Relaxed point defects in Sn2WO5 (P21/c)

Each is one defect in a periodic cell, named by the atoms that it adds and removes. Nearby atoms may have rearranged, and its site needn't be the most stable one. Unless it was free, the lattice is the bulk crystal's, which may come from another functional.

One interstitial Si atom (O80SiSn32W16, charge +2), loosely relaxed in r2SCAN+rVV10:
129
Lattice="4.3439 0 -9.6803 0 13.6506 0 11.5424 0 9.6133" pbc="T T T"
O 4.243 9.288 -9.221
Sn 4.323 2.071 -8.651
O 5.968 10.564 -7.615
Sn 6.674 12.697 -7.286
O 5.873 7.976 -6.993
O 4.525 3.244 -6.882
Sn 4.602 5.42 -6.795
O 3.868 0.82 -6.094
W 6.021 9.374 -5.893
O 6.402 5.211 -5.684
O 7.88 9.453 -5.675
O 4.245 9.904 -5.552
Sn 8.291 2.005 -5.267
W 4.119 2.292 -5.209
O 6.349 11.322 -5.059
O 2.373 2.96 -4.995
O 5.97 2.401 -4.686
O 9.938 10.644 -4.678
W 8.213 11.376 -4.495
O 4.406 4.372 -4.354
Sn 3.994 11.678 -4.284
O 5.96 8.459 -4.221
O 8.016 3.837 -4.093
W 6.255 4.445 -3.881
Sn 2.149 4.805 -3.848
Sn 10.167 4.814 -3.849
O 8.466 12.837 -3.598
O 3.958 1.49 -3.416
O 6.486 5.971 -3.023
Sn 7.714 8.128 -2.954
O 7.765 10.377 -2.901
Sn 4.39 8.151 -2.721
Sn 12.367 8.166 -2.695
O 12.142 10.304 -2.695
O 4.059 10.257 -2.63
Sn 5.773 1.393 -2.293
O 5.925 3.532 -2.194
O 2.306 3.587 -2.058
O 10.285 3.611 -2.08
Sn 2.421 1.244 -1.964
Sn 10.396 1.375 -1.986
O 11.637 12.753 -1.915
O 3.456 12.63 -1.781
O 6.149 8.337 -1.549
O 14.086 8.373 -1.415
O 9.651 6.041 -1.281
O 1.866 6.037 -1.214
Sn 7.891 11.558 -1.104
W 11.779 11.246 -1.028
W 3.772 11.129 -0.893
O 4.194 1.588 -0.821
O 12.193 1.653 -0.845
O 10.016 10.664 -0.85
O 2.018 10.449 -0.569
O 5.633 11.073 -0.558
O 13.679 11.062 -0.553
Sn 6.136 4.812 -0.45
Sn 13.981 4.893 -0.456
W 2.018 4.446 -0.407
W 9.915 4.553 -0.427
O 8.16 3.872 -0.202
O 0.249 3.944 -0.087
O 4.124 9.032 -0.137
O 12.006 9.225 -0.111
O 3.847 4.376 0.149
O 11.778 4.448 0.075
O 7.731 9.718 0.055
W 5.981 9.024 0.312
Sn 2.067 7.731 0.405
Sn 9.755 8.792 0.399
W 13.791 8.995 0.407
O 2.239 2.515 0.543
O 10.198 2.501 0.51
Si 0.823 10.655 0.594
O 5.873 2.955 0.749
O 13.821 3.057 0.747
O 11.701 12.013 0.736
O 3.704 11.955 0.848
W 12.055 2.399 0.934
Sn 8.022 2.022 1.005
W 4.121 2.353 0.954
O 6.263 7.524 1.13
O 13.754 7.476 1.229
O 9.76 5.311 1.378
O 1.895 5.496 1.375
O 4.317 0.834 1.831
O 12.309 0.891 1.809
Sn 5.594 12.202 1.863
Sn 13.481 12.342 1.887
O 5.681 9.976 1.978
O 13.64 10.032 2.01
O 9.935 10.136 2.097
Sn 10.125 12.279 2.197
Sn 11.533 5.463 2.547
O 11.712 3.323 2.619
Sn 3.67 5.385 2.633
O 3.779 3.271 2.658
O 8.11 3.247 2.758
Sn 8.186 5.479 2.819
O 9.463 7.712 2.953
O 11.927 12.14 3.315
O 4.103 12.178 3.411
O 7.54 0.809 3.58
Sn 5.781 8.835 3.784
W 9.665 9.238 3.805
Sn 13.698 8.916 3.853
O 9.963 5.224 3.979
O 7.878 9.788 4.034
O 11.524 9.392 4.246
Sn 11.804 2.027 4.352
W 7.743 2.314 4.418
O 5.978 2.968 4.634
O 9.894 11.304 4.578
O 9.588 2.469 4.949
O 13.503 10.797 5.003
W 11.74 11.46 5.156
Sn 7.649 11.633 5.249
O 7.996 4.404 5.362
O 11.623 3.881 5.574
O 9.594 8.545 5.628
W 9.86 4.539 5.777
O 11.946 13.005 5.924
O 7.587 1.565 6.23
O 10.124 6.058 6.617
Sn 11.344 8.409 6.843
O 11.293 10.642 6.847
Sn 9.398 1.505 7.335
O 9.532 3.636 7.479
Sn 11.013 12.19 8.438

One interstitial Si atom (O80SiSn32W16, charge +4), loosely relaxed in r2SCAN+rVV10:
129
Lattice="4.3439 0 -9.6803 0 13.6506 0 11.5424 0 9.6133" pbc="T T T"
Si 5.34 7.096 -8.684
Sn 4.091 2.099 -8.544
O 5.697 5.574 -8.027
O 6.635 10.272 -7.66
Sn 6.829 12.478 -7.556
O 5.867 7.833 -7.123
O 4.24 3.267 -6.751
Sn 4.165 5.359 -6.328
O 3.697 0.805 -5.963
W 6.238 9.295 -6.008
O 4.481 9.888 -5.802
O 8.072 9.234 -5.577
O 6.127 5.266 -5.493
Sn 8.02 1.998 -5.163
W 3.917 2.285 -5.083
O 6.522 11.142 -5.123
O 2.215 10.684 -4.808
O 10.144 10.654 -4.835
O 5.756 2.452 -4.591
W 8.401 11.292 -4.596
Sn 4.227 11.708 -4.62
O 6.035 8.37 -4.311
O 4.16 4.397 -4.218
O 7.796 3.844 -3.943
Sn 1.822 4.83 -3.93
Sn 9.971 4.748 -3.77
W 6.058 4.468 -3.72
O 8.606 12.762 -3.701
O 11.737 1.49 -3.386
O 3.787 1.591 -3.27
Sn 7.801 8.088 -3.056
O 8.017 10.316 -2.969
O 6.325 5.983 -2.856
Sn 4.477 8.313 -2.82
O 12.411 10.251 -2.776
O 4.41 10.496 -2.82
Sn 12.586 8.085 -2.623
Sn 5.564 1.454 -2.07
O 10.041 3.506 -2.015
O 5.652 3.592 -2.043
O 11.78 12.652 -1.963
Sn 2.318 1.056 -1.892
Sn 10.183 1.293 -1.942
O 2.065 4.042 -1.948
O 3.838 12.981 -1.95
O 6.218 8.455 -1.628
O 9.513 5.968 -1.217
Sn 8.251 11.526 -1.21
W 12.014 11.142 -1.101
W 4.187 11.429 -1.136
O 2.34 10.897 -0.973
O 10.287 10.478 -0.922
O 11.976 1.553 -0.781
O 3.916 1.74 -0.657
O 5.998 11.252 -0.724
O 13.929 11.014 -0.641
O 1.315 6.356 -0.549
W 9.701 4.469 -0.369
Sn 13.739 4.819 -0.441
W 1.722 4.517 -0.258
Sn 5.955 4.907 -0.342
O 12.437 9.119 -0.265
O 4.282 9.425 -0.261
O 7.922 3.861 -0.125
O 7.972 9.642 -0.007
O 0.128 10.019 0.036
O 11.556 4.289 0.118
W 6.203 9.127 0.206
W 14.328 9.208 0.174
Sn 2.224 9.257 0.237
O 3.496 4.601 0.402
Sn 10.091 8.683 0.364
O 9.97 2.375 0.584
O 1.954 2.748 0.696
O 11.897 11.93 0.666
O 4.026 12.14 0.658
O 13.592 3.003 0.805
O 5.597 3.091 0.912
O 15.338 7.639 0.889
W 11.844 2.317 0.98
O 6.315 7.614 1.03
Sn 7.802 2.003 1.082
W 3.874 2.501 1.127
O 9.59 5.199 1.446
O 12.254 0.788 1.825
Sn 13.547 12.591 1.846
O 13.859 9.649 1.889
O 5.872 10.068 1.872
Sn 5.806 12.263 1.898
O 4.022 0.963 1.966
O 10.184 10.022 2.049
Sn 10.284 12.148 2.107
Sn 11.35 5.365 2.606
O 11.5 3.193 2.679
O 7.9 3.209 2.841
O 3.504 3.374 2.829
Sn 3.363 5.504 2.795
Sn 8.041 5.409 2.911
O 9.634 7.601 2.892
O 4.194 12.106 3.298
O 12.08 12.09 3.262
O 7.314 0.765 3.617
Sn 6.014 8.824 3.647
Sn 13.927 8.765 3.794
W 9.863 9.111 3.761
O 8.098 9.736 3.941
O 9.817 5.124 4.064
O 11.748 9.24 4.174
Sn 11.607 1.92 4.433
W 7.526 2.245 4.493
O 10.135 11.157 4.575
O 5.759 2.893 4.725
O 13.694 2.926 4.728
O 9.387 2.365 5.001
W 11.991 11.307 5.054
Sn 7.914 11.575 5.185
O 7.804 4.316 5.422
O 9.763 8.388 5.546
O 11.431 3.739 5.667
W 9.656 4.393 5.856
O 12.262 12.796 5.925
Sn 11.574 8.161 6.641
O 9.945 5.9 6.715
O 11.648 10.387 6.731
Sn 9.183 1.324 7.417
O 9.327 3.479 7.546
O 10.078 8.275 8.16
Sn 11.724 11.764 8.379
O 11.501 3.931 9.55

One interstitial Si atom (O80SiSn32W16), loosely relaxed in r2SCAN+rVV10:
129
Lattice="4.3439 0 -9.6803 0 13.6506 0 11.5424 0 9.6133" pbc="T T T"
Sn 4.374 2.066 -8.66
O 6.336 10.184 -7.555
Sn 6.551 12.293 -7.527
O 4.532 3.261 -6.891
Sn 4.611 5.542 -6.827
O 5.569 7.792 -6.805
O 8.316 12.064 -6.346
O 3.906 0.832 -6.098
W 5.898 9.285 -5.89
O 4.172 9.966 -5.691
O 6.39 5.274 -5.631
O 7.761 9.289 -5.441
W 4.139 2.329 -5.251
Sn 8.253 1.986 -5.249
O 2.379 2.973 -5.019
O 6.265 11.264 -5.017
O 5.997 2.438 -4.719
O 9.879 10.542 -4.723
W 8.14 11.265 -4.561
Sn 3.985 11.795 -4.485
O 4.401 4.365 -4.297
O 5.773 8.433 -4.153
O 8.029 3.844 -4.088
W 6.252 4.452 -3.873
Sn 2.19 4.801 -3.812
Sn 10.144 4.777 -3.831
O 8.444 12.725 -3.65
O 3.987 1.573 -3.432
Sn 7.626 8.094 -3.151
O 6.478 5.949 -2.966
O 7.772 10.32 -2.886
O 4.161 10.443 -2.825
Sn 4.184 8.301 -2.706
O 12.089 10.267 -2.722
Sn 12.306 8.086 -2.523
Sn 5.757 1.386 -2.281
O 5.948 3.522 -2.175
O 10.265 3.576 -2.062
Sn 10.374 1.327 -1.982
Sn 2.427 1.354 -1.992
O 2.348 3.614 -2.028
O 11.588 12.749 -1.965
O 3.671 12.86 -1.988
O 6.124 8.302 -1.606
O 14.157 8.388 -1.425
O 9.63 6.012 -1.259
O 1.829 6.054 -1.203
Sn 8.039 11.607 -1.21
W 11.82 11.25 -1.061
W 3.763 11.32 -1.109
O 10.028 10.622 -0.855
O 2.045 10.83 -0.94
O 4.204 1.622 -0.819
O 12.149 1.607 -0.822
O 5.741 11.112 -0.679
O 13.644 11.188 -0.622
Sn 14.013 4.844 -0.458
O 4.048 9.288 -0.494
W 2.005 4.542 -0.369
W 9.895 4.52 -0.411
Sn 6.088 4.809 -0.438
O 8.141 3.855 -0.182
O 12.09 9.248 -0.169
O 0.232 3.937 -0.129
W 6.003 9.253 -0.001
O 11.751 4.418 0.099
O 7.757 9.739 0.088
O 3.849 4.391 0.166
O 15.674 9.862 0.209
Sn 9.94 8.808 0.386
W 13.991 9.131 0.359
O 10.168 2.476 0.529
O 2.241 2.474 0.553
O 13.796 3.007 0.744
Sn 2.239 8.522 0.679
O 3.774 12.045 0.683
O 11.638 12.022 0.723
O 5.861 2.969 0.781
Sn 7.966 2.026 1.018
W 4.101 2.338 0.978
W 12.027 2.383 0.954
O 5.762 7.736 1.064
O 14.214 7.651 1.244
O 9.744 5.272 1.407
O 1.874 5.341 1.452
O 4.368 0.814 1.831
O 12.243 0.882 1.848
O 5.302 9.961 1.757
Sn 5.53 12.219 1.909
Sn 13.402 12.281 1.925
O 13.481 10.077 2.009
O 9.931 10.088 2.128
Sn 10.062 12.224 2.158
Si 4.672 8.415 2.287
Sn 11.529 5.448 2.549
O 11.711 3.315 2.643
Sn 3.645 5.383 2.628
O 3.751 3.231 2.682
O 8.093 3.24 2.786
Sn 8.211 5.46 2.866
O 9.495 7.632 2.95
O 11.806 12.121 3.348
O 7.52 0.796 3.59
Sn 13.665 8.922 3.766
W 9.646 9.148 3.835
O 9.98 5.177 4.016
O 7.826 9.691 3.986
O 11.485 9.314 4.266
Sn 11.86 2.003 4.365
W 7.743 2.287 4.447
Sn 6.074 8.475 4.551
O 5.978 2.936 4.666
O 9.82 11.186 4.663
O 9.596 2.405 4.955
O 13.454 10.807 4.954
W 11.679 11.393 5.182
Sn 7.6 11.563 5.207
O 8.004 4.342 5.381
O 11.637 3.828 5.598
O 9.493 8.419 5.621
W 9.868 4.442 5.81
O 11.846 12.91 6.001
O 7.587 1.535 6.256
O 10.107 5.947 6.688
Sn 11.32 8.22 6.779
O 11.35 10.454 6.841
Sn 9.372 1.378 7.408
O 9.547 3.519 7.5
Sn 11.505 11.633 8.654

One interstitial Si atom (O80SiSn32W16, charge +1, atomic moments summing to 0.9 μB), loosely relaxed in r2SCAN+rVV10:
129
Lattice="4.3439 0 -9.6803 0 13.6506 0 11.5424 0 9.6133" pbc="T T T"
Sn 4.286 2.047 -8.712
O 6.385 10.125 -7.554
Sn 6.543 12.259 -7.458
O 4.524 3.369 -7.037
Sn 4.66 5.698 -6.864
O 5.903 7.687 -6.77
O 8.329 12.111 -6.326
O 3.758 0.968 -6.068
W 6.12 9.193 -5.854
O 6.418 5.237 -5.67
O 4.314 9.764 -5.645
O 7.957 9.302 -5.444
Sn 8.278 2.009 -5.328
W 4.139 2.719 -5.308
O 2.354 3.205 -5.069
O 6.341 11.205 -5.019
Si 2.968 0.277 -4.757
O 5.903 2.477 -4.652
O 9.961 10.719 -4.726
W 8.216 11.37 -4.503
Sn 4.128 11.457 -4.388
O 4.433 4.491 -4.27
O 8.042 3.816 -4.121
O 5.989 8.419 -4.085
W 6.307 4.519 -3.869
Sn 10.118 4.778 -3.861
Sn 2.044 4.914 -3.74
O 8.443 12.877 -3.678
O 3.731 1.349 -3.594
O 6.608 5.982 -2.944
Sn 7.782 8.196 -2.901
O 7.828 10.445 -2.85
O 4.213 10.249 -2.7
O 12.157 10.353 -2.732
Sn 4.44 8.124 -2.607
Sn 12.318 8.211 -2.635
Sn 5.689 1.393 -2.399
O 5.951 3.524 -2.199
O 2.287 3.584 -2.072
O 10.254 3.591 -2.081
Sn 10.364 1.338 -2.007
O 3.667 12.694 -1.973
O 11.614 12.79 -1.925
Sn 2.257 1.414 -1.808
O 6.21 8.36 -1.468
O 14.103 8.364 -1.493
O 1.726 6.014 -1.294
O 9.659 6.033 -1.275
Sn 7.969 11.624 -1.061
W 3.893 11.244 -0.998
W 11.844 11.281 -1.042
O 4.17 1.653 -0.914
O 12.133 1.618 -0.824
O 2.125 10.625 -0.809
O 10.071 10.672 -0.834
O 5.753 11.165 -0.597
O 13.7 11.174 -0.608
Sn 6.093 4.819 -0.472
Sn 13.971 4.839 -0.471
W 1.948 4.543 -0.389
W 9.893 4.537 -0.431
O 0.19 3.901 -0.18
O 8.132 3.881 -0.201
O 4.179 9.22 -0.177
O 12.103 9.247 -0.198
O 3.804 4.393 0.09
O 11.743 4.414 0.082
O 7.788 9.786 0.123
O 15.718 9.759 0.105
W 6.036 9.118 0.344
W 13.958 9.117 0.319
Sn 1.895 8.815 0.396
Sn 9.857 8.831 0.37
O 2.209 2.457 0.456
O 10.148 2.482 0.524
O 5.845 2.971 0.716
O 13.777 3.001 0.741
O 3.757 12.034 0.746
O 11.719 12.037 0.748
W 4.087 2.372 0.908
Sn 7.966 2.026 0.976
W 11.999 2.383 0.953
O 6.279 7.629 1.2
O 14.187 7.623 1.174
O 9.736 5.287 1.389
O 1.845 5.359 1.383
O 4.322 0.857 1.773
O 12.214 0.895 1.871
Sn 5.554 12.302 1.914
Sn 13.474 12.276 1.937
O 5.655 10.061 1.994
O 13.579 10.053 1.981
O 9.984 10.122 2.107
Sn 10.144 12.258 2.184
Sn 3.642 5.427 2.544
Sn 11.497 5.48 2.549
O 3.74 3.282 2.6
O 11.689 3.346 2.628
O 8.079 3.215 2.757
Sn 8.167 5.468 2.818
O 9.412 7.682 2.905
O 11.9 12.095 3.365
O 7.532 0.768 3.577
Sn 5.832 8.861 3.761
Sn 13.694 8.854 3.754
W 9.654 9.184 3.793
O 9.94 5.208 4.007
O 7.89 9.823 3.986
O 11.517 9.29 4.219
Sn 11.829 2.078 4.369
W 7.736 2.272 4.414
O 5.957 2.905 4.624
O 9.912 11.195 4.667
O 9.59 2.426 4.93
O 13.554 10.716 4.949
W 11.752 11.335 5.177
Sn 7.696 11.659 5.221
O 7.954 4.327 5.351
O 11.594 3.894 5.615
O 9.527 8.441 5.573
W 9.795 4.467 5.793
O 11.825 12.812 6.08
O 7.584 1.539 6.235
O 9.978 5.975 6.681
Sn 11.31 8.142 6.734
O 11.439 10.355 6.822
Sn 9.356 1.385 7.405
O 9.505 3.528 7.481
Sn 11.557 11.596 8.576

One interstitial Si atom (O80SiSn32W16, charge +3, atomic moments summing to 0.9 μB), loosely relaxed in r2SCAN+rVV10:
129
Lattice="4.3439 0 -9.6803 0 13.6506 0 11.5424 0 9.6133" pbc="T T T"
O 4.41 10.014 -9.621
Sn 4.112 2.035 -8.555
O 5.696 5.71 -8.247
O 6.542 10.301 -7.551
Sn 6.749 12.458 -7.43
O 4.269 3.295 -6.833
O 5.964 7.857 -6.828
Sn 4.216 5.419 -6.448
O 3.744 0.827 -6.048
W 6.181 9.292 -5.838
O 4.409 9.905 -5.695
O 6.164 5.24 -5.642
O 8.033 9.339 -5.424
Sn 8.064 2.025 -5.249
W 3.962 2.305 -5.155
O 6.463 11.288 -5.028
O 5.81 2.481 -4.703
O 10.082 10.71 -4.717
W 8.323 11.364 -4.489
Sn 4.161 11.71 -4.503
O 4.21 4.413 -4.301
O 7.854 3.879 -4.052
O 5.987 8.481 -4.111
W 6.105 4.48 -3.827
Sn 1.918 4.778 -3.818
Sn 10.004 4.771 -3.82
O 8.547 12.832 -3.593
O 11.745 1.493 -3.428
O 3.849 1.579 -3.36
O 6.36 6.006 -2.982
Sn 7.75 8.152 -2.91
O 7.927 10.387 -2.854
O 12.337 10.26 -2.766
Sn 4.398 8.29 -2.673
O 4.304 10.441 -2.722
Sn 12.498 8.105 -2.633
Sn 5.612 1.406 -2.168
O 5.742 3.586 -2.158
O 10.071 3.531 -2.056
Sn 10.179 1.305 -1.989
O 2.127 3.648 -2.024
O 11.69 12.65 -1.951
Sn 2.292 1.408 -1.919
O 3.975 12.942 -1.894
O 6.145 8.397 -1.484
O 9.569 5.989 -1.238
W 11.926 11.142 -1.085
Sn 8.135 11.54 -1.079
O 1.173 6.223 -0.953
W 4.12 11.416 -1.046
O 10.202 10.488 -0.895
O 2.274 10.865 -0.884
O 11.975 1.545 -0.82
O 4.049 1.76 -0.754
O 13.859 11.009 -0.633
O 5.921 11.16 -0.616
Sn 13.779 4.756 -0.464
W 9.737 4.481 -0.403
Sn 5.975 4.888 -0.431
W 1.733 4.43 -0.315
O 12.359 9.122 -0.273
O 7.956 3.888 -0.172
O 4.174 9.324 -0.125
O 11.59 4.277 0.092
W 14.247 9.208 0.14
O 7.886 9.626 0.103
O 3.489 4.595 0.324
W 6.107 9.094 0.341
Sn 9.973 8.681 0.39
Sn 2.124 9.26 0.403
O 9.977 2.386 0.547
Si 0.878 6.996 0.485
O 2.05 2.545 0.584
O 15.293 7.581 0.748
O 11.839 11.924 0.678
O 13.604 2.942 0.767
O 5.648 3.132 0.831
O 3.943 12.102 0.752
W 11.838 2.3 0.943
Sn 7.758 2.034 1.031
W 3.917 2.462 1.056
O 6.251 7.587 1.172
O 9.63 5.21 1.415
O 12.212 0.765 1.801
O 4.183 0.954 1.91
O 13.835 9.533 1.887
Sn 13.488 12.583 1.866
O 10.102 10.04 2.049
O 5.773 10.055 1.983
Sn 5.727 12.283 1.965
Sn 10.22 12.162 2.127
O 11.528 3.189 2.648
Sn 11.393 5.347 2.582
Sn 3.383 5.539 2.644
O 3.553 3.384 2.735
O 7.932 3.215 2.799
Sn 8.074 5.434 2.875
O 9.516 7.629 2.864
O 12.015 12.085 3.266
O 4.159 12.159 3.394
O 7.324 0.775 3.58
Sn 13.906 8.764 3.849
Sn 5.908 8.858 3.786
W 9.774 9.128 3.757
O 9.85 5.137 4.031
O 8.014 9.771 3.96
O 11.656 9.227 4.167
Sn 11.654 1.925 4.407
W 7.557 2.257 4.448
O 10.057 11.156 4.569
O 5.8 2.924 4.674
O 13.738 2.934 4.681
O 13.672 10.688 4.821
O 9.415 2.36 4.962
W 11.905 11.299 5.073
Sn 7.83 11.603 5.205
O 7.843 4.318 5.384
O 9.661 8.373 5.527
O 11.458 3.738 5.625
W 9.695 4.393 5.819
O 12.134 12.8 5.927
Sn 11.495 8.114 6.579
O 9.982 5.894 6.687
O 11.584 10.375 6.737
Sn 9.183 1.31 7.379
O 9.354 3.461 7.503
O 10 8.284 8.123
Sn 11.714 11.762 8.387
O 11.521 3.836 9.531

One interstitial Si atom (O80SiSn32W16, charge +4), loosely relaxed in HSE06:
129
Lattice="4.3439 0 -9.6803 0 13.6506 0 11.5424 0 9.6133" pbc="T T T"
Si 5.355 7.116 -8.686
Sn 4.1 2.117 -8.53
O 5.702 5.602 -8.021
O 6.611 10.27 -7.651
Sn 6.823 12.466 -7.558
O 5.854 7.85 -7.11
Sn 7.702 5.497 -6.874
O 4.222 3.272 -6.732
Sn 4.172 5.362 -6.315
W 6.224 9.297 -5.999
O 3.726 0.808 -5.938
O 4.478 9.89 -5.784
O 8.052 9.237 -5.583
O 6.124 5.246 -5.497
Sn 8.025 2.009 -5.177
W 3.929 2.287 -5.07
O 6.516 11.141 -5.127
O 10.123 10.657 -4.857
O 2.197 10.706 -4.827
O 5.76 2.453 -4.587
W 8.389 11.289 -4.61
Sn 4.218 11.707 -4.613
O 6.027 8.384 -4.311
O 4.172 4.385 -4.211
O 7.794 3.853 -3.961
Sn 1.832 4.822 -3.935
Sn 9.99 4.735 -3.762
W 6.063 4.459 -3.724
O 8.577 12.758 -3.729
O 11.75 1.488 -3.375
O 3.796 1.587 -3.264
Sn 7.789 8.096 -3.066
O 8.033 10.31 -2.988
O 6.305 5.973 -2.874
Sn 4.474 8.321 -2.823
O 12.399 10.233 -2.757
O 4.383 10.498 -2.807
Sn 12.604 8.078 -2.622
Sn 5.561 1.457 -2.063
O 5.68 3.583 -2.054
O 10.027 3.51 -1.999
Sn 2.327 1.066 -1.893
Sn 10.193 1.305 -1.937
O 2.031 4.07 -1.932
O 11.799 12.628 -1.94
O 3.826 12.965 -1.929
O 6.204 8.467 -1.638
O 9.54 5.97 -1.188
Sn 8.242 11.504 -1.221
W 12.023 11.126 -1.091
W 4.172 11.417 -1.13
O 2.337 10.876 -0.958
O 10.3 10.475 -0.9
O 11.977 1.573 -0.784
O 3.905 1.757 -0.664
O 5.976 11.236 -0.731
O 13.934 11.004 -0.639
Sn 13.74 4.812 -0.455
O 1.328 6.369 -0.537
W 9.712 4.47 -0.357
Sn 5.964 4.894 -0.348
O 12.459 9.105 -0.256
O 4.268 9.415 -0.257
W 1.719 4.535 -0.246
O 7.94 3.87 -0.104
O 7.953 9.634 -0.02
O 0.129 10.011 0.014
O 11.561 4.292 0.12
W 6.19 9.125 0.193
W 14.34 9.199 0.167
Sn 2.222 9.27 0.257
O 3.488 4.607 0.393
Sn 10.092 8.688 0.377
O 9.983 2.384 0.592
O 1.955 2.767 0.695
O 11.907 11.91 0.672
O 4.016 12.121 0.66
O 13.596 3.003 0.788
O 5.585 3.086 0.896
O 15.354 7.649 0.865
W 11.854 2.326 0.976
O 6.294 7.613 1
Sn 7.819 2.011 1.091
W 3.867 2.511 1.115
O 9.602 5.187 1.456
O 12.251 0.8 1.806
Sn 13.534 12.588 1.844
O 4.009 0.981 1.947
O 13.887 9.631 1.876
O 5.879 10.06 1.853
Sn 5.788 12.253 1.891
O 10.162 10.023 2.063
Sn 10.281 12.14 2.096
Sn 11.348 5.358 2.61
O 11.524 3.194 2.666
O 3.514 3.381 2.811
O 7.884 3.196 2.858
Sn 8.049 5.384 2.914
O 9.652 7.613 2.912
O 4.18 12.097 3.287
O 12.066 12.098 3.253
O 7.337 0.756 3.644
Sn 6.004 8.83 3.633
Sn 13.908 8.778 3.795
W 9.86 9.119 3.767
O 8.097 9.719 3.961
O 9.819 5.106 4.057
O 11.739 9.264 4.164
Sn 11.61 1.927 4.425
W 7.535 2.234 4.506
O 10.129 11.167 4.571
O 5.777 2.877 4.747
O 13.711 2.915 4.751
O 9.391 2.358 5.001
W 11.978 11.321 5.038
Sn 7.909 11.555 5.2
O 7.818 4.304 5.423
O 11.435 3.746 5.646
O 9.778 8.412 5.554
W 9.665 4.383 5.848
O 12.235 12.809 5.895
Sn 11.582 8.188 6.635
O 9.936 5.887 6.692
O 11.658 10.404 6.712
Sn 9.183 1.328 7.427
O 9.357 3.473 7.53
O 10.088 8.276 8.158
Sn 11.711 11.754 8.371
O 11.512 3.949 9.579

One interstitial Si atom (O80SiSn32W16, charge +3, atomic moments summing to 1 μB), relaxed in HSE06:
129
Lattice="4.3439 0 -9.6803 0 13.6506 0 11.5424 0 9.6133" pbc="T T T"
Sn 4.122 2.053 -8.551
O 5.696 5.733 -8.251
O 6.518 10.297 -7.542
Sn 6.75 12.453 -7.437
O 4.243 3.29 -6.816
O 5.978 7.87 -6.8
Sn 4.211 5.409 -6.439
O 3.769 0.822 -6.025
W 6.174 9.301 -5.822
O 6.153 5.21 -5.66
O 4.408 9.904 -5.677
O 8.02 9.349 -5.418
Sn 8.066 2.038 -5.271
W 3.969 2.299 -5.145
O 6.46 11.293 -5.027
O 2.207 2.916 -4.914
O 5.811 2.473 -4.706
O 10.066 10.727 -4.736
W 8.313 11.372 -4.497
Sn 4.155 11.704 -4.487
O 4.217 4.399 -4.301
O 7.851 3.886 -4.081
O 5.98 8.5 -4.099
W 6.107 4.468 -3.841
Sn 1.921 4.767 -3.825
Sn 10.018 4.752 -3.814
O 8.519 12.837 -3.612
O 11.759 1.489 -3.42
O 3.854 1.584 -3.353
O 6.348 5.991 -3.015
Sn 7.737 8.17 -2.905
O 7.945 10.394 -2.865
Sn 4.393 8.283 -2.672
O 12.326 10.239 -2.745
O 4.268 10.427 -2.705
Sn 12.515 8.093 -2.633
Sn 5.607 1.413 -2.165
O 5.767 3.583 -2.178
Sn 10.191 1.314 -1.986
O 10.054 3.534 -2.04
O 2.098 3.673 -2.018
Sn 2.289 1.446 -1.917
O 11.71 12.624 -1.925
O 3.994 12.918 -1.872
O 6.126 8.395 -1.484
O 9.597 5.992 -1.214
W 11.936 11.122 -1.072
Sn 8.129 11.517 -1.075
W 4.114 11.398 -1.038
O 1.188 6.25 -0.948
O 10.215 10.481 -0.872
O 2.273 10.853 -0.86
O 11.976 1.56 -0.824
O 4.042 1.784 -0.766
O 13.863 10.996 -0.628
O 5.907 11.13 -0.62
Sn 13.783 4.754 -0.474
W 9.747 4.485 -0.393
Sn 5.983 4.881 -0.448
W 1.727 4.453 -0.308
O 12.383 9.104 -0.262
O 7.969 3.908 -0.154
O 4.16 9.308 -0.113
O 0.066 10 0.042
O 11.593 4.281 0.093
W 14.256 9.197 0.134
O 7.868 9.604 0.094
O 3.482 4.608 0.314
W 6.093 9.083 0.336
Sn 9.969 8.683 0.405
Sn 2.122 9.274 0.425
Si 0.887 7.014 0.479
O 9.988 2.398 0.55
O 2.052 2.559 0.57
O 13.603 2.941 0.748
O 15.3 7.584 0.728
O 11.85 11.903 0.685
O 5.637 3.135 0.809
O 3.941 12.076 0.757
W 11.846 2.31 0.936
Sn 7.776 2.048 1.035
W 3.913 2.48 1.04
O 6.224 7.578 1.154
O 9.638 5.2 1.424
O 12.205 0.779 1.781
O 4.165 0.974 1.876
O 13.865 9.507 1.876
Sn 13.477 12.583 1.863
O 5.782 10.044 1.972
Sn 5.714 12.269 1.963
O 10.079 10.045 2.061
Sn 10.219 12.16 2.114
O 11.547 3.19 2.633
Sn 11.389 5.34 2.587
Sn 3.373 5.544 2.649
O 3.566 3.395 2.709
O 7.912 3.205 2.813
Sn 8.082 5.413 2.883
O 9.534 7.643 2.889
O 12.005 12.094 3.257
O 4.147 12.159 3.388
O 7.353 0.765 3.6
Sn 5.897 8.873 3.786
W 9.771 9.141 3.764
Sn 13.891 8.78 3.855
O 9.852 5.116 4.026
O 8.015 9.764 3.978
O 11.648 9.25 4.16
Sn 11.656 1.929 4.395
W 7.567 2.244 4.458
O 10.054 11.169 4.564
O 5.815 2.902 4.696
O 13.658 10.713 4.796
O 9.417 2.351 4.961
W 11.895 11.315 5.056
Sn 7.826 11.587 5.227
O 7.853 4.302 5.385
O 9.673 8.399 5.533
O 11.458 3.74 5.605
W 9.699 4.38 5.812
O 12.108 12.813 5.898
Sn 11.501 8.145 6.57
O 9.965 5.879 6.666
O 11.603 10.391 6.718
Sn 9.187 1.316 7.387
O 9.379 3.456 7.491
O 10.01 8.286 8.121
Sn 11.706 11.75 8.382
O 11.527 3.856 9.56
